Relaxed structures from a DFT study of interstitial H in amorphous In-Ga-Zn oxide (In:Ga:Zn = 2:3:1)

They can include metastable forms and reference structures, such as a clean host or a free molecule. Learned potentials proposed many of the starting structures, and made any amorphous part.

A periodic cell (Ga36HIn24O102Zn12, charge +1), relaxed in r2SCAN:
175
Lattice="12.9499 0 0 0 12.9499 0 0 0 12.9499" pbc="T T T"
O 11.779 9.698 0.027
O 7.886 6.368 0.11
O 0.235 6.882 0.135
In 11.572 3.183 0.197
Ga 0.401 12.881 0.312
Zn 2.319 10.211 0.538
Zn 10.005 10.392 0.456
O 0.249 1.913 0.557
O 6.283 8.8 0.577
O 4.965 0.774 0.681
Zn 9.544 5.603 0.744
O 6.665 11.395 0.939
In 6.527 5.175 1.23
O 3.078 5.572 1.417
O 1.505 11.676 1.388
O 10.063 2.051 1.472
O 9.476 11.998 1.506
Ga 8.301 2.511 1.589
O 2.605 2.552 1.566
In 12.277 8.402 1.569
In 3.003 0.313 1.657
O 5.462 3.389 1.676
O 12.416 4.316 1.85
O 1.988 8.712 1.769
O 12.128 12.629 1.758
In 1.06 5.685 1.86
O 10.399 6.859 1.863
Ga 7.753 12.466 1.897
In 3.91 7.715 2.044
Ga 6.574 9.839 2.114
O 8.255 4.286 2.181
O 10.203 9.556 2.25
Ga 10.858 0.778 2.521
O 7.403 1.176 2.503
O 5.61 6.491 2.544
In 0.72 2.542 2.634
Zn 5.49 1.315 2.68
In 3.705 3.978 2.76
O 4.884 9.575 2.807
Ga 9.507 8.042 3.019
O 7.703 8.459 2.99
O 4.396 12.534 3.003
O 0.07 7.018 3.051
In 0.495 11.772 3.245
O 1.633 0.683 3.331
Zn 11.458 5.843 3.289
O 12.851 9.668 3.254
Ga 9.586 11.038 3.268
O 7.624 11.194 3.357
O 11.99 1.881 3.565
O 1.629 4.246 3.64
Ga 1.611 8.835 3.748
Ga 4.087 10.926 3.816
Ga 6.699 7.153 3.862
O 10.211 12.685 3.946
O 4.402 2.195 4.039
O 3.041 7.644 3.999
Ga 8.499 4.284 4.068
O 2.28 10.654 4.209
O 9.254 2.513 4.384
O 10.29 4.918 4.537
O 8.105 6.119 4.463
O 10.626 7.567 4.475
O 4.438 4.807 4.604
Zn 2.86 1.231 4.749
O 9.986 10.151 4.826
In 11.189 3.039 5.047
O 7.061 3.496 5.053
In 11.844 9.244 5.134
Zn 6.917 11.694 5.177
Ga 5.252 3.304 5.274
O 5.805 7.702 5.348
O 12.564 11.611 5.259
O 5.034 11.104 5.377
Ga 1.391 4.381 5.517
In 3.961 6.574 5.558
O 0.871 8.813 5.639
Ga 10.992 12.62 5.634
Ga 8.075 2.012 5.705
Ga 9.59 6.544 5.661
O 6.985 0.563 5.829
O 2.26 2.859 6.025
O 12.541 4.343 6.033
O 1.964 6.021 6.152
O 2.362 0.202 6.273
O 11.251 1.36 6.287
In 1.398 11.337 6.355
O 8.755 8.113 6.478
Ga 9.434 9.996 6.579
O 7.592 10.369 6.552
Ga 6.896 8.441 6.661
Ga 1.104 7.491 6.894
O 5.239 2.751 7.032
O 10.073 11.811 7.025
Ga 4.426 10.761 7.053
O 11.19 9.452 7.273
Zn 5.898 0.853 7.439
Ga 1.93 1.661 7.376
O 8.797 2.478 7.372
O 9.951 5.917 7.369
O 2.76 10.266 7.44
O 12.35 7.057 7.486
O 4.438 5.964 7.562
Ga 12.075 5.192 7.674
O 5.492 9.322 7.662
O 5.237 12.071 8.125
In 10.79 1.908 8.218
Ga 4.971 4.226 8.168
O 6.991 7.246 8.168
Zn 6.768 10.801 8.288
O 0.345 1.779 8.351
O 2.127 7.794 8.392
O 0.592 11.632 8.37
Ga 8.792 6.948 8.472
In 11.518 11.218 8.49
O 0.72 4.935 8.665
O 11.291 3.857 8.765
O 2.948 1.106 8.859
Ga 7.738 2.705 8.889
Ga 11.598 8.058 8.915
O 3.365 3.876 8.992
In 2.542 5.823 9.035
In 5.061 7.714 8.982
O 7.077 0.975 9.075
O 6.523 4.081 9.163
O 9.731 8.448 9.242
O 11.231 0.245 9.332
In 2.054 9.749 9.426
O 8.039 10.961 9.639
Zn 0.263 3.364 9.681
O 12.703 9.388 9.676
In 1.022 0.265 9.781
Zn 4.393 12.834 9.833
O 8.662 5.911 10.03
O 9.097 2.888 10.108
O 3.971 9.116 10.07
Ga 3.234 2.495 10.178
O 4.541 6.072 10.21
O 11.633 6.625 10.232
O 2.653 11.776 10.276
Ga 7.465 12.619 10.344
Ga 9.228 9.789 10.419
In 10.33 4.745 10.456
In 6.699 5.67 10.645
O 10.731 10.907 10.611
O 4.761 1.664 10.767
O 1.405 2.179 10.802
O 6.52 7.881 10.966
O 1.85 6.224 11.084
O 5.863 12.068 11.069
Ga 10.796 12.858 11.085
H 2.744 11.608 11.23
O 8.876 0.15 11.392
O 12.394 4.267 11.426
Ga 0.009 6.018 11.37
Ga 12.551 10.21 11.41
O 12.699 12.229 11.588
Ga 9.072 2.04 11.75
O 1.427 9.671 11.699
O 10.892 1.615 11.839
In 4.909 9.103 11.888
O 3.268 3.493 12.008
In 3.679 5.562 12.143
O 8.907 9.316 12.159
O 5.723 4.759 12.274
Zn 1.816 7.881 12.329
O 9.854 4.205 12.476
Ga 7.602 8.07 12.485
In 5.348 2.585 12.555
O 2.203 0.476 12.661
Ga 1.933 2.325 12.66
O 7.59 2.387 12.811
O 3.731 7.619 12.824
O 4.03 10.795 12.789
Ga 5.323 12.1 12.822

A periodic cell (Ga36HIn24O102Zn12, charge +1), relaxed in HSE06:
175
Lattice="12.9499 0 0 0 12.9499 0 0 0 12.9499" pbc="T T T"
O 11.789 9.682 0.015
O 0.227 6.875 0.135
In 11.585 3.171 0.175
O 7.881 6.374 0.151
Ga 0.402 12.873 0.309
Zn 10.005 10.364 0.449
O 0.254 1.891 0.537
Zn 2.333 10.217 0.536
O 6.3 8.818 0.558
O 4.954 0.769 0.679
Zn 9.544 5.612 0.757
O 6.651 11.402 0.959
In 6.523 5.17 1.239
O 3.057 5.563 1.427
O 1.506 11.673 1.388
O 10.066 2.04 1.464
O 9.47 11.976 1.495
O 2.602 2.536 1.566
Ga 8.309 2.506 1.59
In 12.273 8.401 1.569
In 2.993 0.313 1.664
O 5.442 3.402 1.667
O 12.464 4.273 1.796
In 1.042 5.669 1.847
O 2.005 8.712 1.77
O 12.143 12.63 1.769
O 10.403 6.87 1.881
Ga 7.761 12.459 1.902
In 3.9 7.7 2.062
Ga 6.567 9.838 2.107
O 8.241 4.273 2.191
O 10.212 9.554 2.249
Ga 10.88 0.789 2.519
O 7.398 1.17 2.484
O 5.616 6.503 2.536
In 0.717 2.538 2.61
Zn 5.483 1.298 2.676
In 3.691 3.968 2.754
O 4.884 9.569 2.807
O 0.076 7.012 3.029
Ga 9.503 8.055 3.025
O 7.702 8.468 2.988
O 4.38 12.52 2.99
In 0.509 11.76 3.242
O 1.624 0.683 3.327
O 12.858 9.659 3.252
Ga 9.597 11.047 3.254
Zn 11.446 5.917 3.357
O 7.636 11.199 3.362
O 11.991 1.909 3.553
O 1.624 4.225 3.638
Ga 1.615 8.834 3.753
Ga 4.083 10.918 3.816
Ga 6.699 7.163 3.857
O 10.229 12.692 3.931
O 4.401 2.195 4.035
O 3.046 7.645 4.01
Ga 8.504 4.292 4.071
O 2.278 10.646 4.213
O 9.255 2.528 4.402
O 8.106 6.126 4.449
O 10.29 4.924 4.548
O 10.617 7.58 4.488
O 4.429 4.801 4.592
Zn 2.834 1.256 4.752
O 10.015 10.17 4.811
In 11.19 3.05 5.034
O 7.067 3.509 5.062
In 11.85 9.256 5.135
Zn 6.907 11.707 5.179
Ga 5.258 3.307 5.26
O 5.804 7.689 5.349
O 12.584 11.618 5.251
O 5.017 11.107 5.382
Ga 1.394 4.376 5.507
In 3.964 6.56 5.553
O 0.854 8.777 5.629
Ga 11.006 12.627 5.615
Ga 8.078 2.03 5.72
Ga 9.553 6.574 5.675
O 6.991 0.581 5.83
O 2.247 2.859 6.038
O 12.547 4.336 6.035
O 1.968 6.013 6.143
O 2.347 0.218 6.281
O 11.263 1.369 6.266
O 8.728 8.16 6.412
In 1.386 11.373 6.384
Ga 9.43 10.005 6.549
O 7.588 10.392 6.557
Ga 6.888 8.462 6.65
Ga 1.098 7.471 6.89
O 5.236 2.767 7.019
O 10.086 11.811 6.995
Ga 4.414 10.761 7.059
O 11.181 9.458 7.271
Zn 5.904 0.859 7.437
Ga 1.921 1.669 7.388
O 8.808 2.471 7.387
O 9.891 5.952 7.374
O 12.35 7.033 7.505
O 2.739 10.292 7.46
O 4.446 5.971 7.561
Ga 12.126 5.17 7.689
O 5.48 9.324 7.659
O 5.23 12.074 8.123
In 10.818 1.916 8.19
Ga 4.974 4.231 8.159
O 7.004 7.287 8.167
Zn 6.762 10.807 8.286
O 0.34 1.775 8.373
O 2.117 7.777 8.388
O 0.551 11.673 8.363
Ga 8.778 6.94 8.514
In 11.498 11.23 8.478
O 0.752 4.914 8.675
O 11.28 3.867 8.756
O 2.946 1.115 8.865
Ga 7.747 2.711 8.897
Ga 11.599 8.053 8.92
O 3.384 3.886 9.005
In 5.084 7.705 8.982
O 7.075 0.986 9.081
O 6.528 4.091 9.148
In 2.555 5.825 9.055
O 9.735 8.441 9.247
O 11.166 0.251 9.305
In 2.072 9.707 9.438
Zn 0.267 3.356 9.706
O 12.718 9.38 9.674
O 8.024 10.958 9.651
In 1.05 0.258 9.779
Zn 4.4 12.839 9.841
O 9.074 2.922 10.136
O 8.647 5.908 10.064
O 3.981 9.082 10.076
Ga 3.243 2.504 10.183
O 4.538 6.075 10.214
O 11.635 6.616 10.236
O 2.65 11.755 10.261
Ga 7.467 12.625 10.344
Ga 9.231 9.794 10.41
In 10.326 4.747 10.459
O 10.735 10.909 10.589
In 6.683 5.646 10.652
O 4.759 1.677 10.782
O 1.426 2.16 10.805
O 6.511 7.846 10.979
O 1.851 6.218 11.095
O 5.87 12.096 11.08
Ga 10.793 12.866 11.063
H 2.74 11.589 11.211
O 8.878 0.155 11.384
O 12.402 4.261 11.41
Ga 0.01 6.012 11.374
Ga 12.561 10.207 11.401
O 12.695 12.227 11.581
Ga 9.068 2.036 11.749
O 1.434 9.657 11.697
O 10.885 1.615 11.831
In 4.904 9.066 11.898
O 3.263 3.494 12.018
In 3.678 5.552 12.149
O 8.91 9.296 12.139
O 5.72 4.758 12.283
Zn 1.816 7.869 12.357
O 9.894 4.229 12.483
Ga 7.605 8.057 12.48
In 5.346 2.581 12.569
O 2.208 0.459 12.669
Ga 1.943 2.304 12.66
O 7.597 2.397 12.815
O 3.736 7.595 12.842
O 4.047 10.774 12.77
Ga 5.322 12.093 12.827

A periodic cell (Ga36In24O102Zn12), relaxed in r2SCAN:
174
Lattice="12.9499 0 0 0 12.9499 0 0 0 12.9499" pbc="T T T"
O 11.784 9.703 0.011
O 7.919 6.372 0.15
O 0.229 6.857 0.149
In 11.57 3.19 0.197
Ga 0.417 12.895 0.279
Zn 2.315 10.265 0.409
Zn 10.022 10.43 0.44
O 0.255 1.936 0.538
O 6.32 8.785 0.609
O 4.984 0.766 0.688
Zn 9.584 5.637 0.777
O 6.703 11.397 0.939
In 6.54 5.173 1.227
O 3.087 5.575 1.415
O 1.505 11.671 1.354
O 10.061 2.065 1.475
In 12.286 8.4 1.543
O 9.488 12.042 1.503
In 3.008 0.305 1.648
Ga 8.301 2.523 1.601
O 2.609 2.566 1.571
O 5.466 3.391 1.673
O 2.001 8.72 1.713
O 12.142 12.641 1.731
O 12.414 4.325 1.858
In 1.072 5.677 1.871
O 10.431 6.907 1.881
Ga 7.759 12.488 1.901
In 3.933 7.744 2.029
Ga 6.593 9.852 2.124
O 8.256 4.291 2.203
O 10.193 9.594 2.226
Ga 10.859 0.769 2.492
O 7.403 1.191 2.521
O 5.621 6.49 2.544
In 0.724 2.542 2.623
Zn 5.485 1.321 2.677
In 3.711 3.987 2.756
O 4.921 9.565 2.846
Ga 9.536 8.095 3.048
O 7.725 8.47 3.018
O 4.396 12.535 3.002
O 0.105 7.032 3.054
O 12.845 9.656 3.229
In 0.505 11.755 3.207
O 1.632 0.679 3.311
Zn 11.479 5.871 3.306
Ga 9.583 11.06 3.263
O 7.626 11.222 3.367
O 11.985 1.886 3.541
O 1.626 4.256 3.642
Ga 1.6 8.811 3.708
Ga 4.086 10.923 3.812
Ga 6.713 7.154 3.858
O 10.215 12.697 3.937
O 4.397 2.198 4.041
O 3.042 7.637 3.971
Ga 8.495 4.28 4.087
O 2.276 10.638 4.17
O 9.249 2.515 4.416
O 10.293 4.923 4.524
O 8.099 6.11 4.489
O 10.652 7.562 4.485
O 4.434 4.805 4.607
Zn 2.85 1.236 4.737
O 9.958 10.1 4.781
In 11.197 3.051 5.025
O 7.057 3.496 5.075
In 11.852 9.266 5.135
O 12.551 11.592 5.198
Zn 6.899 11.725 5.192
Ga 5.247 3.301 5.281
O 5.807 7.697 5.34
O 5.017 11.131 5.381
Ga 1.382 4.408 5.519
In 3.961 6.582 5.545
O 0.876 8.811 5.625
Ga 11.018 12.638 5.611
Ga 8.069 2.013 5.742
Ga 9.594 6.55 5.66
O 6.956 0.582 5.875
O 2.216 2.865 6.016
O 12.532 4.369 6.037
O 2.318 0.209 6.241
O 1.967 6.046 6.159
O 11.309 1.37 6.257
In 1.375 11.331 6.337
O 8.748 8.114 6.468
Ga 9.423 10.004 6.544
O 7.581 10.37 6.541
Ga 6.891 8.449 6.652
Ga 1.134 7.533 6.921
O 5.22 2.763 7.039
O 10.053 11.818 6.955
Ga 4.401 10.775 7.056
O 11.165 9.463 7.248
Ga 1.878 1.657 7.356
O 8.835 2.485 7.385
O 9.975 5.94 7.367
O 2.737 10.242 7.404
Zn 5.836 0.865 7.498
O 12.382 7.082 7.519
O 4.448 5.976 7.552
O 5.476 9.321 7.635
Ga 12.081 5.216 7.687
O 5.221 12.059 8.149
In 10.879 1.919 8.193
Ga 4.981 4.244 8.168
O 7.002 7.266 8.172
O 0.472 11.752 8.217
Zn 6.75 10.801 8.28
O 0.309 1.772 8.386
O 2.161 7.814 8.425
Ga 8.808 6.971 8.468
In 11.466 11.239 8.475
O 0.732 4.929 8.664
O 2.974 1.163 8.782
O 11.286 3.88 8.772
Ga 7.766 2.707 8.893
Ga 11.618 8.088 8.933
O 3.399 3.911 9.032
In 5.061 7.716 8.961
O 7.082 0.989 9.084
O 6.543 4.091 9.145
In 2.544 5.834 9.055
O 9.745 8.463 9.246
O 11.059 0.233 9.306
In 2.14 9.812 9.485
O 12.696 9.46 9.64
O 8.029 10.964 9.626
Zn 0.287 3.361 9.7
In 1.125 0.203 9.754
Zn 4.269 12.674 9.931
O 8.682 5.933 10.024
Ga 3.264 2.469 10.145
O 4.053 9.135 10.079
O 9.061 2.942 10.163
O 4.568 6.089 10.211
O 11.653 6.649 10.247
O 2.582 11.742 10.172
Ga 7.441 12.619 10.342
Ga 9.216 9.799 10.422
In 10.333 4.753 10.471
In 6.718 5.679 10.63
O 10.71 10.915 10.624
O 4.744 1.595 10.783
O 1.447 2.177 10.788
O 6.569 7.873 10.99
O 1.867 6.21 11.107
O 5.861 12.022 11.084
Ga 10.779 12.859 11.082
O 8.843 0.142 11.415
O 12.406 4.266 11.419
Ga 0.025 6.019 11.376
Ga 12.562 10.225 11.394
O 12.674 12.236 11.581
O 1.408 9.599 11.694
O 10.872 1.617 11.844
Ga 9.05 2.018 11.754
In 4.959 9.099 11.902
O 3.308 3.491 12.016
In 3.709 5.554 12.139
O 8.916 9.33 12.166
O 5.758 4.753 12.264
Zn 1.839 7.856 12.41
In 5.346 2.573 12.544
O 9.883 4.254 12.503
Ga 7.637 8.066 12.51
Ga 1.95 2.34 12.646
O 2.212 0.501 12.672
O 7.589 2.397 12.828
O 3.777 7.599 12.819
Ga 5.33 12.083 12.837
O 4.126 10.718 12.933

A periodic cell (Ga36HIn24O102Zn12, net moment 1 μB), relaxed in r2SCAN:
175
Lattice="12.9499 0 0 0 12.9499 0 0 0 12.9499" pbc="T T T"
In 11.658 3.097 0.09
O 7.912 6.394 0.1
O 0.358 6.853 0.124
Zn 10.259 10.561 0.395
Ga 12.806 12.63 0.397
O 0.258 1.562 0.463
O 6.34 8.838 0.546
O 5.174 0.799 0.71
Zn 9.576 5.623 0.74
O 6.765 11.41 0.929
O 1.403 11.723 1.072
In 6.545 5.18 1.229
O 3.101 5.509 1.413
O 10.141 2.061 1.459
O 2.577 2.408 1.521
In 12.361 8.323 1.534
In 3.002 0.194 1.59
Ga 8.379 2.532 1.567
O 12.638 4.077 1.637
O 5.448 3.408 1.676
In 1.075 5.59 1.826
O 1.937 8.502 1.83
O 9.455 12.244 1.758
O 10.458 6.904 1.854
Ga 7.688 12.534 2.004
In 3.934 7.697 2.079
Ga 6.624 9.848 2.099
O 12.074 12.523 2.147
O 8.297 4.315 2.171
O 10.183 9.703 2.178
O 5.651 6.501 2.545
Ga 10.726 0.743 2.642
O 7.418 1.282 2.55
Zn 5.491 1.367 2.625
In 0.697 2.363 2.582
In 3.673 3.902 2.732
O 4.947 9.531 2.812
O 4.412 12.463 2.936
Ga 9.569 8.162 2.954
O 7.75 8.459 2.971
O 0.088 6.885 3.063
O 12.859 9.577 3.242
In 0.632 11.629 3.202
O 1.698 0.559 3.332
Ga 9.576 11.127 3.317
O 7.568 11.179 3.389
Zn 11.434 5.973 3.466
O 11.974 1.857 3.616
O 1.638 4.092 3.606
Ga 1.617 8.712 3.747
Ga 4.109 10.871 3.788
Ga 6.738 7.171 3.853
O 4.404 2.145 4.017
Ga 8.508 4.286 4.062
O 3.118 7.632 4.051
O 2.297 10.578 4.175
O 10.075 12.763 4.172
O 9.284 2.527 4.36
O 8.077 6.087 4.505
O 10.606 7.599 4.46
O 4.436 4.753 4.573
O 10.295 4.922 4.573
Zn 2.893 1.158 4.742
O 9.985 10.133 4.801
O 7.057 3.45 4.996
In 11.198 3.018 5.091
In 11.868 9.276 5.14
Ga 5.254 3.261 5.245
Zn 6.878 11.642 5.188
O 5.826 7.696 5.341
O 12.593 11.573 5.291
O 4.984 11.073 5.397
Ga 1.447 4.268 5.471
Ga 8.071 1.962 5.62
In 4.014 6.512 5.561
O 0.882 8.717 5.6
Ga 9.545 6.575 5.661
Ga 11.052 12.649 5.712
O 6.969 0.53 5.762
O 2.363 2.787 6.024
O 12.593 4.309 5.982
O 1.999 5.922 6.06
O 2.534 0.159 6.338
O 11.266 1.382 6.413
O 8.739 8.151 6.418
In 1.421 11.37 6.395
Ga 9.435 9.998 6.559
O 7.59 10.385 6.584
Ga 6.899 8.447 6.652
Ga 1.122 7.359 6.802
O 5.267 2.686 7.006
Ga 4.407 10.735 7.091
O 10.095 11.792 7.066
O 11.196 9.411 7.238
O 8.748 2.471 7.299
Zn 5.911 0.78 7.372
Ga 2.092 1.633 7.433
O 9.907 5.93 7.357
O 12.361 6.991 7.415
O 4.467 5.865 7.546
O 2.735 10.25 7.511
Ga 12.147 5.132 7.625
O 5.492 9.298 7.671
O 7.01 7.239 8.145
O 5.241 12.043 8.148
Ga 4.976 4.143 8.157
O 2.238 7.647 8.243
O 0.484 1.882 8.292
In 10.631 1.937 8.313
Zn 6.769 10.76 8.333
O 0.582 11.7 8.325
Ga 8.785 6.911 8.498
In 11.549 11.188 8.466
O 0.78 4.903 8.582
O 11.317 3.866 8.736
Ga 7.68 2.711 8.808
Ga 11.603 8.02 8.833
O 3.349 3.711 8.92
O 7.096 0.953 8.974
In 2.614 5.714 9.005
In 5.125 7.679 9.016
O 2.907 0.902 9.054
O 6.526 4.098 9.141
O 9.74 8.41 9.207
O 11.341 0.294 9.413
In 2.059 9.406 9.381
O 12.8 9.284 9.553
In 0.767 0.359 9.722
Zn 0.295 3.409 9.687
O 8.07 10.963 9.66
Zn 4.473 12.909 9.897
O 9.088 2.935 9.967
O 8.675 5.901 10.063
O 4.039 9.133 10.05
O 4.567 6.018 10.186
O 11.702 6.64 10.202
Ga 3.242 2.458 10.261
Ga 7.474 12.647 10.283
In 10.416 4.808 10.445
Ga 9.299 9.769 10.401
O 10.837 10.823 10.432
H 3.159 11.747 10.523
O 4.916 1.785 10.661
In 6.715 5.651 10.69
O 1.372 2.173 10.827
O 1.923 6.154 10.984
O 6.529 7.873 10.966
O 5.886 12.116 11.047
Ga 10.649 12.93 11.127
O 8.802 0.324 11.322
Ga 12.637 10.176 11.286
O 12.444 4.324 11.381
Ga 0.122 6.076 11.352
O 0.434 12.002 11.362
O 1.582 9.634 11.496
O 10.877 1.821 11.604
Ga 9.062 2.236 11.685
In 4.889 9.102 11.933
O 3.275 3.433 12.016
In 3.622 5.566 12.146
Zn 2.318 11.465 12.15
O 8.992 9.353 12.154
O 5.696 4.787 12.295
O 2.809 0.469 12.448
O 9.905 4.23 12.447
Ga 7.666 8.113 12.458
Ga 1.957 2.122 12.641
In 5.354 2.6 12.553
O 11.159 12.155 12.669
O 7.621 2.528 12.802
Zn 1.87 8.241 12.799
O 4.093 10.848 12.807
Ga 5.413 12.125 12.831
O 3.766 7.605 12.867
O 11.948 9.512 12.852

A periodic cell (Ga36HIn24O102Zn12, net moment 1 μB), relaxed in HSE06:
175
Lattice="12.9499 0 0 0 12.9499 0 0 0 12.9499" pbc="T T T"
In 11.656 3.103 0.095
O 7.897 6.405 0.122
O 0.367 6.826 0.119
Zn 10.284 10.508 0.366
Ga 12.786 12.63 0.434
O 0.254 1.551 0.466
O 6.35 8.869 0.516
O 5.164 0.809 0.697
Zn 9.57 5.654 0.73
O 6.737 11.433 0.936
O 1.367 11.72 1.127
In 6.534 5.189 1.237
O 3.087 5.5 1.421
O 10.134 2.093 1.473
O 2.571 2.39 1.533
In 12.409 8.312 1.531
In 2.971 0.195 1.607
Ga 8.37 2.544 1.571
O 12.672 4.056 1.612
O 5.429 3.429 1.671
In 1.071 5.575 1.823
O 10.458 6.941 1.846
O 1.924 8.488 1.827
O 9.446 12.301 1.774
Ga 7.679 12.547 1.999
In 3.918 7.69 2.089
Ga 6.613 9.86 2.083
O 8.272 4.32 2.179
O 10.149 9.743 2.168
O 12.061 12.543 2.178
O 7.396 1.295 2.534
O 5.65 6.522 2.535
Zn 5.469 1.36 2.614
In 0.69 2.355 2.578
Ga 10.71 0.767 2.651
In 3.66 3.893 2.731
O 4.934 9.535 2.789
Ga 9.567 8.196 2.94
O 4.389 12.451 2.912
O 0.083 6.867 3.042
O 7.743 8.474 2.958
O 12.852 9.573 3.242
In 0.613 11.634 3.227
Ga 9.572 11.162 3.308
O 1.682 0.563 3.351
O 7.565 11.192 3.378
Zn 11.405 6.009 3.464
O 11.964 1.892 3.608
O 1.638 4.067 3.611
Ga 6.738 7.189 3.843
Ga 1.618 8.722 3.752
Ga 4.095 10.866 3.777
O 4.401 2.146 4.02
Ga 8.507 4.299 4.065
O 3.117 7.636 4.055
O 2.288 10.57 4.163
O 10.077 12.784 4.184
O 9.284 2.549 4.375
O 8.07 6.098 4.491
O 10.586 7.623 4.453
O 4.432 4.75 4.562
O 10.292 4.934 4.574
Zn 2.864 1.189 4.761
O 10.011 10.169 4.788
O 7.065 3.464 5.014
In 11.195 3.032 5.087
In 11.866 9.281 5.137
Ga 5.263 3.266 5.232
Zn 6.864 11.649 5.177
O 5.821 7.688 5.337
O 12.606 11.582 5.304
O 4.965 11.071 5.388
Ga 1.45 4.256 5.468
Ga 8.082 1.98 5.631
In 4.014 6.5 5.551
O 0.859 8.68 5.584
O 6.988 0.542 5.745
Ga 9.518 6.6 5.656
Ga 11.055 12.655 5.714
O 12.601 4.293 5.99
O 2.002 5.91 6.048
O 2.35 2.784 6.055
O 2.522 0.171 6.357
O 11.267 1.394 6.406
O 8.717 8.189 6.364
In 1.408 11.407 6.435
Ga 9.434 10.007 6.532
Ga 6.891 8.463 6.637
O 7.589 10.402 6.574
Ga 1.11 7.336 6.789
O 5.265 2.699 6.994
Ga 4.397 10.731 7.086
O 10.107 11.792 7.063
O 11.189 9.413 7.23
Zn 5.936 0.795 7.341
O 8.755 2.442 7.323
O 9.85 5.952 7.343
O 12.359 6.959 7.43
Ga 2.091 1.634 7.467
O 4.471 5.866 7.539
O 2.72 10.274 7.534
Ga 12.194 5.101 7.638
O 5.486 9.303 7.665
O 7.016 7.273 8.14
O 5.253 12.051 8.112
Ga 4.981 4.145 8.153
O 2.225 7.624 8.228
O 0.479 1.865 8.326
In 10.658 1.934 8.306
Zn 6.774 10.77 8.316
O 0.548 11.723 8.329
Ga 8.771 6.896 8.517
In 11.536 11.188 8.465
O 0.807 4.88 8.601
O 11.304 3.873 8.731
Ga 7.691 2.709 8.825
Ga 11.605 8.003 8.835
O 3.366 3.722 8.938
O 7.073 0.959 8.991
In 2.628 5.713 9.012
In 5.142 7.672 9.008
O 2.925 0.907 9.071
O 6.535 4.103 9.128
O 9.746 8.387 9.205
O 11.322 0.298 9.427
In 2.06 9.354 9.38
O 12.814 9.26 9.544
In 0.784 0.348 9.742
Zn 0.299 3.391 9.709
O 8.075 10.955 9.653
Zn 4.601 0.069 9.823
O 9.091 2.938 9.986
O 4.037 9.099 10.045
O 8.66 5.887 10.076
O 4.57 6.023 10.183
O 11.705 6.622 10.206
Ga 3.241 2.469 10.276
Ga 7.505 12.639 10.282
In 10.413 4.807 10.445
Ga 9.307 9.757 10.382
O 10.85 10.795 10.418
H 3.399 11.562 10.559
O 4.928 1.847 10.678
In 6.701 5.636 10.69
O 1.389 2.156 10.842
O 1.931 6.147 10.987
O 6.522 7.85 10.966
O 5.913 12.156 11.042
Ga 10.663 12.938 11.146
O 8.818 0.324 11.319
Ga 0.127 6.053 11.348
Ga 12.647 10.165 11.273
O 0.452 11.976 11.348
O 12.445 4.308 11.374
O 1.589 9.605 11.483
O 10.871 1.816 11.641
Ga 9.061 2.23 11.692
In 4.886 9.068 11.926
O 3.265 3.431 12.039
In 3.622 5.552 12.15
O 8.997 9.329 12.126
Zn 2.264 11.41 12.245
O 5.693 4.797 12.302
O 9.933 4.26 12.449
Ga 7.662 8.109 12.448
O 2.785 0.428 12.472
In 5.354 2.613 12.572
Ga 1.964 2.091 12.651
O 4.105 10.842 12.718
O 11.174 12.117 12.662
O 7.629 2.54 12.803
Zn 1.875 8.196 12.779
O 11.976 9.475 12.842
Ga 5.4 12.141 12.811
O 3.776 7.585 12.879
